Relaxed surfaces of AuAs2 (C2/c)

Miller indices refer to the conventional cell with roughly a = 7.3 Å, b = 6.6 Å, c = 6.6 Å, beta = 123.2°. A slab's termination, or an adsorbate's site, needn't be the most stable one. Unless it was free, the lattice is the bulk crystal's, which may come from another functional.

A (100) slab (12 As and 6 Au atoms), relaxed in RPBE:
18
Lattice="6.6627 0 0 0 6.5767 0 0 0 21.4562" pbc="T T F"
As 4.503 0.793 6.909
As 1.172 5.783 6.909
Au 0.281 1.565 7.573
Au 3.613 5.011 7.573
As 2.821 2.436 7.851
As 6.153 4.141 7.851
As 3.157 2.498 10.335
As 6.488 4.079 10.335
Au 5.628 1.644 10.728
Au 2.297 4.933 10.728
As 1.436 0.79 11.121
As 4.768 5.786 11.121
As 1.772 0.852 13.606
As 5.103 5.724 13.606
Au 4.312 1.723 13.883
Au 0.981 4.854 13.883
As 0.09 2.495 14.547
As 3.421 4.082 14.547

A (100) slab with N added as an adsorbate (12 As, 6 Au and 1 N atoms), relaxed in RPBE with the first 10 atoms held:
19
Lattice="0 6.5767 0 -6.6627 0 0 0 0 21.4562" pbc="T T F"
As -2.159 0.793 5.659
As -5.491 5.783 5.659
Au -6.382 1.565 6.323
Au -3.05 5.011 6.323
As -3.841 2.436 6.601
As -0.51 4.141 6.601
As -3.506 2.498 9.085
As -0.175 4.079 9.085
Au -1.035 1.644 9.478
Au -4.366 4.933 9.478
As -5.211 0.807 9.897
As -1.903 5.771 9.919
As -4.789 0.922 12.372
As -1.276 6.046 12.406
Au -2.272 1.874 12.695
Au -5.573 4.903 12.704
As -6.457 2.564 13.327
N -2.283 5.226 13.622
As -3.405 3.892 13.851

A (100) slab with N added as an adsorbate (12 As, 6 Au and 1 N atoms), relaxed in RPBE with the first 10 atoms held:
19
Lattice="0 6.5767 0 -6.6627 0 0 0 0 21.4562" pbc="T T F"
As -2.159 0.793 5.659
As -5.491 5.783 5.659
Au -6.382 1.565 6.323
Au -3.05 5.011 6.323
As -3.841 2.436 6.601
As -0.51 4.141 6.601
As -3.506 2.498 9.085
As -0.175 4.079 9.085
Au -1.035 1.644 9.478
Au -4.366 4.933 9.478
As -5.216 0.815 9.863
As -1.892 5.756 9.917
As -4.81 0.903 12.338
As -1.383 5.655 12.35
Au -5.488 5.065 12.741
Au -2.443 1.367 12.902
As -5.761 2.793 13.738
N -0.938 2.551 13.909
As -2.312 3.764 13.873

A (100) slab with N added as an adsorbate (12 As, 6 Au and 1 N atoms), relaxed in RPBE with the first 10 atoms held:
19
Lattice="0 6.5767 0 -6.6627 0 0 0 0 21.4562" pbc="T T F"
As -2.159 0.793 5.659
As -5.491 5.783 5.659
Au -6.382 1.565 6.323
Au -3.05 5.011 6.323
As -3.841 2.436 6.601
As -0.51 4.141 6.601
As -3.506 2.498 9.085
As -0.175 4.079 9.085
Au -1.035 1.644 9.478
Au -4.366 4.933 9.478
As -5.243 0.79 9.812
As -1.883 5.783 9.868
As -4.746 0.543 12.291
As -1.732 5.609 12.326
Au -2.347 1.531 12.616
Au -5.997 4.933 12.838
N -5.412 1.989 13.296
As -4.049 3.319 13.566
As -0.416 2.754 13.711

A (100) slab (12 As and 6 Au atoms), relaxed in RPBE with the first 10 atoms held:
18
Lattice="0 6.5767 0 -6.6627 0 0 0 0 21.4562" pbc="T T F"
As -2.159 0.793 5.659
As -5.491 5.783 5.659
Au -6.382 1.565 6.323
Au -3.05 5.011 6.323
As -3.841 2.436 6.601
As -0.51 4.141 6.601
As -3.506 2.498 9.085
As -0.175 4.079 9.085
Au -1.035 1.644 9.478
Au -4.366 4.933 9.478
As -5.246 0.831 9.858
As -1.876 5.736 9.934
As -4.976 1.145 12.318
As -1.503 5.554 12.41
Au -2.499 1.288 12.761
Au -5.57 5.344 12.833
As -5.893 3.045 13.741
As -1.675 3.437 13.734

A (100) slab (12 As and 6 Au atoms), relaxed in RPBE with the first 10 atoms held:
18
Lattice="0 6.5767 0 -6.6627 0 0 0 0 21.4562" pbc="T T F"
As -2.159 0.793 5.659
As -5.491 5.783 5.659
Au -6.382 1.565 6.323
Au -3.05 5.011 6.323
As -3.841 2.436 6.601
As -0.51 4.141 6.601
As -3.506 2.498 9.085
As -0.175 4.079 9.085
Au -1.035 1.644 9.478
Au -4.366 4.933 9.478
As -5.221 0.793 9.879
As -1.89 5.783 9.878
As -4.87 0.853 12.359
As -1.538 5.722 12.358
Au -2.326 1.726 12.637
Au -5.657 4.849 12.637
As -6.548 2.496 13.308
As -3.214 4.08 13.305

A (100) slab (12 As and 6 Au atoms), relaxed in r2SCAN:
18
Lattice="6.5562 0 0 0 6.5326 0 0 0 20.9814" pbc="T T F"
As 4.485 0.77 6.861
As 1.207 5.762 6.861
Au 0.323 1.562 7.495
Au 3.601 4.971 7.495
As 2.822 2.424 7.717
As 6.1 4.109 7.717
As 3.132 2.487 10.153
As 6.41 4.045 10.153
Au 5.565 1.633 10.491
Au 2.287 4.899 10.491
As 1.442 0.779 10.829
As 4.721 5.754 10.829
As 1.752 0.843 13.265
As 5.031 5.69 13.265
Au 4.252 1.705 13.486
Au 0.973 4.828 13.486
As 0.09 2.496 14.121
As 3.368 4.037 14.121

A (100) slab with CO2H added as an adsorbate (12 As, 6 Au, 1 C, 1 H and 2 O atoms), relaxed in r2SCAN with the first 10 atoms held:
22
Lattice="0 6.5326 0 -6.5562 0 0 0 0 20.9814" pbc="T T F"
As -2.071 0.77 5.611
As -5.349 5.762 5.611
Au -6.233 1.562 6.245
Au -2.955 4.971 6.245
As -3.734 2.424 6.467
As -0.456 4.109 6.467
As -3.424 2.487 8.903
As -0.146 4.045 8.903
Au -0.991 1.633 9.241
Au -4.269 4.899 9.241
As -5.115 0.773 9.559
As -1.833 5.746 9.606
As -4.731 0.792 11.983
As -1.525 5.71 12.054
Au -2.347 1.711 12.272
Au -5.529 4.895 12.27
As -6.459 2.531 12.487
As -3.156 4.075 12.933
C -6.268 2.315 14.477
O -5.723 1.393 15.02
O -0.299 3.335 15.127
H -0.19 3.166 16.078

A (100) slab with CO2H added as an adsorbate (12 As, 6 Au, 1 C, 1 H and 2 O atoms), relaxed in r2SCAN with the first 10 atoms held:
22
Lattice="0 6.5326 0 -6.5562 0 0 0 0 20.9814" pbc="T T F"
As -2.071 0.77 5.611
As -5.349 5.762 5.611
Au -6.233 1.562 6.245
Au -2.955 4.971 6.245
As -3.734 2.424 6.467
As -0.456 4.109 6.467
As -3.424 2.487 8.903
As -0.146 4.045 8.903
Au -0.991 1.633 9.241
Au -4.269 4.899 9.241
As -5.114 0.792 9.58
As -1.839 5.757 9.581
As -4.789 0.849 12.018
As -1.436 5.778 12.002
Au -2.238 1.68 12.224
Au -5.613 4.848 12.264
As -3.188 4.019 12.485
As -6.417 2.482 12.922
O -2.992 3.874 14.347
O -3.5 6.043 14.73
C -3.224 4.934 15.112
H -3.12 4.658 16.172

A (100) slab (12 As and 6 Au atoms), relaxed in r2SCAN with the first 10 atoms held:
18
Lattice="0 6.5326 0 -6.5562 0 0 0 0 20.9814" pbc="T T F"
As -2.071 0.77 5.611
As -5.349 5.762 5.611
Au -6.233 1.562 6.245
Au -2.955 4.971 6.245
As -3.734 2.424 6.467
As -0.456 4.109 6.467
As -3.424 2.487 8.903
As -0.146 4.045 8.903
Au -0.991 1.633 9.241
Au -4.269 4.899 9.241
As -5.111 0.782 9.577
As -1.834 5.75 9.576
As -4.805 0.843 12.012
As -1.527 5.689 12.011
Au -2.306 1.702 12.23
Au -5.582 4.83 12.23
As -6.467 2.5 12.859
As -3.188 4.033 12.86

A (100) slab with H added as an adsorbate (12 As, 6 Au and 1 H atoms), relaxed in r2SCAN with the first 10 atoms held:
19
Lattice="0 6.5326 0 -6.5562 0 0 0 0 20.9814" pbc="T T F"
As -2.071 0.77 5.611
As -5.349 5.762 5.611
Au -6.233 1.562 6.245
Au -2.955 4.971 6.245
As -3.734 2.424 6.467
As -0.456 4.109 6.467
As -3.424 2.487 8.903
As -0.146 4.045 8.903
Au -0.991 1.633 9.241
Au -4.269 4.899 9.241
As -5.115 0.773 9.565
As -1.831 5.747 9.599
As -4.729 0.794 11.988
As -1.521 5.701 12.045
Au -2.339 1.705 12.266
Au -5.52 4.888 12.269
As -6.467 2.532 12.507
As -3.145 4.068 12.936
H -6.327 2.412 14.016

A (100) slab with CO2H added as an adsorbate (12 As, 6 Au, 1 C, 1 H and 2 O atoms), relaxed in RPBE with the first 10 atoms held:
22
Lattice="0 6.5767 0 -6.6627 0 0 0 0 21.4562" pbc="T T F"
As -2.159 0.793 5.659
As -5.491 5.783 5.659
Au -6.382 1.565 6.323
Au -3.05 5.011 6.323
As -3.841 2.436 6.601
As -0.51 4.141 6.601
As -3.506 2.498 9.085
As -0.175 4.079 9.085
Au -1.035 1.644 9.478
Au -4.366 4.933 9.478
As -5.227 0.787 9.863
As -1.888 5.779 9.885
As -4.81 0.799 12.332
As -1.545 5.734 12.375
Au -2.388 1.712 12.653
Au -5.606 4.914 12.698
As -6.587 2.529 12.974
As -3.169 4.112 13.364
C -6.326 2.304 15.03
H -1.397 3.116 15.29
O -5.325 1.796 15.475
O -0.65 2.771 15.827

A (100) slab with CO2H added as an adsorbate (12 As, 6 Au, 1 C, 1 H and 2 O atoms), relaxed in RPBE with the first 10 atoms held:
22
Lattice="0 6.5767 0 -6.6627 0 0 0 0 21.4562" pbc="T T F"
As -2.159 0.793 5.659
As -5.491 5.783 5.659
Au -6.382 1.565 6.323
Au -3.05 5.011 6.323
As -3.841 2.436 6.601
As -0.51 4.141 6.601
As -3.506 2.498 9.085
As -0.175 4.079 9.085
Au -1.035 1.644 9.478
Au -4.366 4.933 9.478
As -5.221 0.8 9.876
As -1.895 5.787 9.871
As -1.442 5.837 12.338
As -4.861 0.882 12.361
Au -2.252 1.723 12.642
Au -5.695 4.899 12.647
As -3.226 4.091 12.959
As -6.497 2.508 13.346
O -3.277 4.057 14.885
O -1.626 5.593 15.342
C -2.491 4.802 15.675
H -2.747 4.593 16.735
